Relaxed surfaces of Tc6Si11W42 (P4mm)

Miller indices refer to the conventional cell with roughly a = 4.5 Å, c = 44.9 Å. A slab's termination, or an adsorbate's site, needn't be the most stable one. Unless it was free, the lattice is the bulk crystal's, which may come from another functional.

A (100) slab with Si59Tc9W21 beyond the crystal's formula (Si70Tc15W63), relaxed in r2SCAN:
148
Lattice="4.4639 0 0 0 44.9341 0 0 0 23.6677" pbc="T T F"
Si 2.232 6.36 7.235
Si 0 4.831 7.315
Si 0 42.375 7.338
Si 2.232 1.22 7.38
Si 2.232 43.706 7.359
Si 0 7.569 7.47
Si 0 10.93 7.522
Si 0 14.152 7.548
Si 2.232 31.716 7.548
Si 0 33.317 7.547
Si 2.232 34.908 7.527
Si 0 36.528 7.514
Si 2.232 38.282 7.504
Tc 0 44.879 7.468
Tc 2.232 3.844 7.626
Si 2.232 9.403 7.556
Si 2.232 12.543 7.569
Si 2.232 15.738 7.564
Si 0 17.341 7.554
Si 2.232 18.94 7.561
Si 0 20.539 7.554
Si 2.232 22.136 7.556
Si 0 23.733 7.555
Si 2.232 25.331 7.554
Si 0 26.933 7.557
Si 2.232 28.529 7.554
Si 0 30.13 7.555
Si 0 39.884 7.617
Tc 2.232 41.074 7.606
Si 0 2.383 7.76
Si 2.232 2.512 9.647
Si 2.232 5.146 9.603
Si 0 6.441 9.639
W 2.232 7.734 9.577
W 0 9.363 9.568
W 2.232 10.949 9.622
W 0 12.539 9.608
W 2.232 14.143 9.627
W 0 15.744 9.622
W 2.232 17.341 9.624
W 0 18.937 9.623
W 2.232 20.537 9.623
W 0 22.134 9.621
W 2.232 23.732 9.621
W 0 25.329 9.622
W 2.232 26.928 9.622
W 0 28.526 9.624
W 2.232 30.125 9.62
W 0 31.72 9.62
W 2.232 33.315 9.605
W 0 34.911 9.608
W 2.232 36.52 9.584
W 0 38.097 9.577
Si 2.232 42.444 9.595
Si 0 43.897 9.615
Tc 2.232 44.923 9.629
Tc 0 3.925 9.711
W 2.232 39.618 9.702
Tc 0 41.268 9.701
Tc 0 0.012 11.834
Si 2.232 1.271 11.834
Si 0 2.519 11.834
Tc 2.232 3.894 11.834
Si 0 5.146 11.834
Si 2.232 6.506 11.834
W 0 7.757 11.834
W 2.232 9.368 11.834
W 0 10.937 11.834
W 2.232 12.536 11.834
W 0 14.139 11.834
W 2.232 15.736 11.834
W 0 17.341 11.834
W 2.232 18.937 11.834
W 0 20.537 11.834
W 2.232 22.136 11.834
W 0 23.734 11.834
W 2.232 25.333 11.834
W 0 26.931 11.834
W 2.232 28.526 11.834
W 0 30.13 11.834
W 2.232 31.721 11.834
W 0 33.338 11.834
W 2.232 34.909 11.834
W 0 36.5 11.834
W 2.232 38.031 11.834
W 0 39.599 11.834
Tc 2.232 41.242 11.834
Si 0 42.473 11.834
Si 2.232 43.755 11.834
Si 2.232 2.512 14.021
Tc 0 3.925 13.956
Si 0 6.441 14.029
W 2.232 10.949 14.046
W 2.232 14.143 14.041
W 0 15.744 14.045
W 2.232 17.341 14.043
W 0 18.937 14.045
W 2.232 20.537 14.044
W 0 22.134 14.046
W 2.232 23.732 14.046
W 0 25.329 14.046
W 2.232 26.928 14.045
W 0 28.526 14.043
W 2.232 30.125 14.048
W 0 31.72 14.047
W 2.232 39.618 13.966
Tc 0 41.268 13.967
Tc 2.232 44.923 14.038
Si 2.232 5.146 14.065
W 2.232 7.734 14.091
W 0 9.363 14.1
W 0 12.539 14.06
W 2.232 33.315 14.062
W 0 34.911 14.06
W 2.232 36.52 14.083
W 0 38.097 14.091
Si 2.232 42.444 14.073
Si 0 43.897 14.052
Si 0 2.383 15.908
Tc 2.232 3.844 16.042
Si 2.232 9.403 16.112
Si 0 10.93 16.146
Si 2.232 12.543 16.099
Si 0 14.152 16.12
Si 2.232 15.738 16.104
Si 0 17.341 16.114
Si 2.232 18.94 16.107
Si 0 20.539 16.114
Si 2.232 22.136 16.112
Si 0 23.733 16.112
Si 2.232 25.331 16.113
Si 0 26.933 16.111
Si 2.232 28.529 16.114
Si 0 30.13 16.113
Si 2.232 31.716 16.12
Si 0 33.317 16.121
Si 2.232 34.908 16.141
Si 0 39.884 16.051
Tc 2.232 41.074 16.061
Si 0 7.569 16.198
Si 0 36.528 16.153
Si 2.232 38.282 16.164
Tc 0 44.879 16.2
Si 2.232 1.22 16.288
Si 0 42.375 16.33
Si 2.232 43.706 16.309
Si 0 4.831 16.353
Si 2.232 6.36 16.432

A (100) slab with Si58Tc9W21 beyond the crystal's formula (Si69Tc15W63), relaxed in r2SCAN:
147
Lattice="4.4639 0 0 0 44.9341 0 0 0 23.6677" pbc="T T F"
Si 0 6.369 7.237
Si 2.232 42.371 7.304
Si 2.232 4.948 7.396
Tc 2.232 0.006 7.504
Si 2.232 2.521 7.458
Si 2.232 7.586 7.474
Si 2.232 10.948 7.51
Si 2.232 14.154 7.545
Si 0 31.707 7.547
Si 2.232 33.309 7.548
Si 0 34.897 7.532
Si 2.232 36.511 7.523
Si 0 38.238 7.499
Si 0 43.794 7.491
Tc 0 3.888 7.625
Si 0 9.416 7.553
Si 0 12.54 7.57
Si 0 15.736 7.564
Si 2.232 17.337 7.553
Si 0 18.936 7.561
Si 2.232 20.531 7.554
Si 0 22.128 7.555
Si 2.232 23.727 7.555
Si 0 25.324 7.554
Si 2.232 26.927 7.557
Si 0 28.521 7.552
Si 2.232 30.122 7.556
Si 2.232 39.88 7.625
Tc 0 41.146 7.615
Si 2.232 1.262 9.633
Si 0 5.154 9.601
Si 2.232 6.452 9.649
W 0 7.724 9.574
W 2.232 9.373 9.559
W 0 10.947 9.623
W 2.232 12.538 9.609
W 0 14.14 9.627
W 2.232 15.741 9.622
W 0 17.337 9.623
W 2.232 18.933 9.622
W 0 20.531 9.623
W 2.232 22.127 9.621
W 0 23.725 9.622
W 2.232 25.323 9.622
W 0 26.921 9.622
W 2.232 28.518 9.624
W 0 30.117 9.619
W 2.232 31.71 9.621
W 0 33.305 9.606
W 2.232 34.901 9.614
W 0 36.51 9.585
W 2.232 38.089 9.574
Si 0 42.437 9.637
Si 2.232 43.738 9.595
Tc 0 44.927 9.641
Si 0 2.535 9.732
Tc 2.232 3.866 9.699
W 0 39.61 9.685
Tc 2.232 41.254 9.705
Tc 2.232 0 11.834
Si 2.232 2.513 11.834
Tc 0 3.967 11.834
Si 2.232 5.148 11.834
Si 0 6.507 11.834
W 2.232 7.758 11.834
W 0 9.368 11.834
W 2.232 10.934 11.834
W 0 12.536 11.834
W 2.232 14.137 11.834
W 0 15.732 11.834
W 2.232 17.336 11.834
W 0 18.932 11.834
W 2.232 20.533 11.834
W 0 22.13 11.834
W 2.232 23.727 11.834
W 0 25.325 11.834
W 2.232 26.923 11.834
W 0 28.519 11.834
W 2.232 30.122 11.834
W 0 31.713 11.834
W 2.232 33.328 11.834
W 0 34.899 11.834
W 2.232 36.492 11.834
W 0 38.03 11.834
W 2.232 39.582 11.834
Tc 0 41.261 11.834
Si 2.232 42.468 11.834
Si 0 43.909 11.834
Si 0 2.535 13.936
Si 2.232 1.262 14.034
Tc 2.232 3.866 13.969
Si 2.232 6.452 14.019
W 0 10.947 14.044
W 0 14.14 14.041
W 2.232 15.741 14.046
W 0 17.337 14.044
W 2.232 18.933 14.046
W 0 20.531 14.044
W 2.232 22.127 14.047
W 0 23.725 14.046
W 2.232 25.323 14.046
W 0 26.921 14.045
W 2.232 28.518 14.044
W 0 30.117 14.049
W 2.232 31.71 14.046
W 0 39.61 13.982
Tc 2.232 41.254 13.963
Si 0 42.437 14.031
Tc 0 44.927 14.027
Si 0 5.154 14.066
W 0 7.724 14.093
W 2.232 9.373 14.108
W 2.232 12.538 14.059
W 0 33.305 14.062
W 2.232 34.901 14.054
W 0 36.51 14.082
W 2.232 38.089 14.094
Si 2.232 43.738 14.073
Tc 0 3.888 16.042
Si 2.232 39.88 16.043
Si 0 9.416 16.115
Si 0 12.54 16.098
Si 2.232 14.154 16.123
Si 0 15.736 16.104
Si 2.232 17.337 16.115
Si 0 18.936 16.107
Si 2.232 20.531 16.114
Si 0 22.128 16.113
Si 2.232 23.727 16.113
Si 0 25.324 16.114
Si 2.232 26.927 16.111
Si 0 28.521 16.115
Si 2.232 30.122 16.112
Si 0 31.707 16.121
Si 2.232 33.309 16.119
Si 0 34.897 16.136
Si 2.232 36.511 16.145
Tc 0 41.146 16.053
Tc 2.232 0.006 16.164
Si 2.232 2.521 16.209
Si 2.232 7.586 16.193
Si 2.232 10.948 16.157
Si 0 38.238 16.169
Si 0 43.794 16.177
Si 2.232 4.948 16.271
Si 0 6.369 16.431
Si 2.232 42.371 16.363

A (100) slab with Si7Tc3W21 beyond the crystal's formula (Si29Tc15W105), relaxed in r2SCAN:
149
Lattice="4.4639 0 0 0 44.9341 0 0 0 28.1316" pbc="T T F"
Si 0 6.622 9.458
Si 2.232 42.341 9.511
Si 0 1.351 9.574
Si 2.232 2.69 9.59
Si 2.232 5.186 9.588
W 0 9.453 9.597
W 2.232 11.033 9.624
W 2.232 14.192 9.647
Si 0 43.776 9.615
W 2.232 7.92 9.696
W 0 12.575 9.654
W 0 15.77 9.662
W 2.232 17.375 9.656
W 0 18.96 9.663
W 2.232 20.554 9.657
W 0 22.139 9.655
W 2.232 23.728 9.657
W 0 25.312 9.655
W 2.232 26.901 9.656
W 0 28.483 9.654
W 2.232 30.08 9.659
W 0 31.659 9.655
W 2.232 33.259 9.663
W 0 34.837 9.654
W 2.232 36.46 9.665
W 0 38.004 9.662
W 2.232 39.573 9.669
Tc 2.232 0.094 9.804
Tc 0 41.163 9.817
Tc 0 3.925 9.854
Tc 0 0.049 11.819
Si 0 5.236 11.821
Si 2.232 6.557 11.813
W 0 7.839 11.835
W 2.232 9.46 11.799
W 0 11.03 11.803
W 2.232 12.607 11.815
W 0 14.201 11.815
W 2.232 15.784 11.821
W 0 17.376 11.817
W 2.232 18.961 11.819
W 0 20.551 11.818
W 2.232 22.137 11.817
W 0 23.725 11.819
W 2.232 25.313 11.819
W 0 26.903 11.818
W 2.232 28.487 11.817
W 0 30.08 11.817
W 2.232 31.66 11.82
W 0 33.258 11.818
W 2.232 34.842 11.819
W 0 36.433 11.813
W 2.232 38.024 11.821
W 0 39.573 11.806
Si 2.232 43.749 11.823
Si 2.232 1.328 11.899
Tc 2.232 3.942 11.912
Tc 2.232 41.22 11.901
Si 0 42.433 11.864
Si 0 2.632 11.982
Tc 2.232 0.025 14.066
Si 2.232 2.612 14.066
Tc 0 4.046 14.066
Si 2.232 5.241 14.066
Si 0 6.582 14.066
W 2.232 7.841 14.066
W 0 9.448 14.066
W 2.232 11.041 14.066
W 0 12.602 14.066
W 2.232 14.202 14.066
W 0 15.776 14.066
W 2.232 17.375 14.066
W 0 18.956 14.066
W 2.232 20.551 14.066
W 0 22.136 14.066
W 2.232 23.727 14.066
W 0 25.312 14.066
W 2.232 26.903 14.066
W 0 28.488 14.066
W 2.232 30.08 14.066
W 0 31.664 14.066
W 2.232 33.254 14.066
W 0 34.841 14.066
W 2.232 36.421 14.066
W 0 38.021 14.066
W 2.232 39.566 14.066
Tc 0 41.249 14.066
Si 2.232 42.447 14.066
Si 0 43.916 14.066
Si 2.232 1.328 16.233
Si 0 2.632 16.15
Tc 2.232 3.942 16.219
Tc 2.232 41.22 16.23
Tc 0 0.049 16.313
Si 0 5.236 16.311
Si 2.232 6.557 16.319
W 0 7.839 16.297
W 2.232 9.46 16.333
W 0 11.03 16.329
W 2.232 12.607 16.317
W 0 14.201 16.317
W 2.232 15.784 16.31
W 0 17.376 16.314
W 2.232 18.961 16.312
W 0 20.551 16.313
W 2.232 22.137 16.315
W 0 23.725 16.312
W 2.232 25.313 16.313
W 0 26.903 16.313
W 2.232 28.487 16.314
W 0 30.08 16.314
W 2.232 31.66 16.311
W 0 33.258 16.313
W 2.232 34.842 16.312
W 0 36.433 16.319
W 2.232 38.024 16.311
W 0 39.573 16.325
Si 0 42.433 16.267
Si 2.232 43.749 16.308
Tc 2.232 0.094 18.327
Tc 0 3.925 18.277
Tc 0 41.163 18.314
W 2.232 7.92 18.436
Si 2.232 2.69 18.542
Si 2.232 5.186 18.544
W 0 9.453 18.534
W 2.232 11.033 18.508
W 0 12.575 18.478
W 2.232 14.192 18.485
W 0 15.77 18.469
W 2.232 17.375 18.475
W 0 18.96 18.469
W 2.232 20.554 18.474
W 0 22.139 18.477
W 2.232 23.728 18.474
W 0 25.312 18.476
W 2.232 26.901 18.475
W 0 28.483 18.477
W 2.232 30.08 18.473
W 0 31.659 18.476
W 2.232 33.259 18.469
W 0 34.837 18.478
W 2.232 36.46 18.466
W 0 38.004 18.469
W 2.232 39.573 18.463
Si 0 43.776 18.516
Si 0 1.351 18.557
Si 2.232 42.341 18.621
Si 0 6.622 18.674
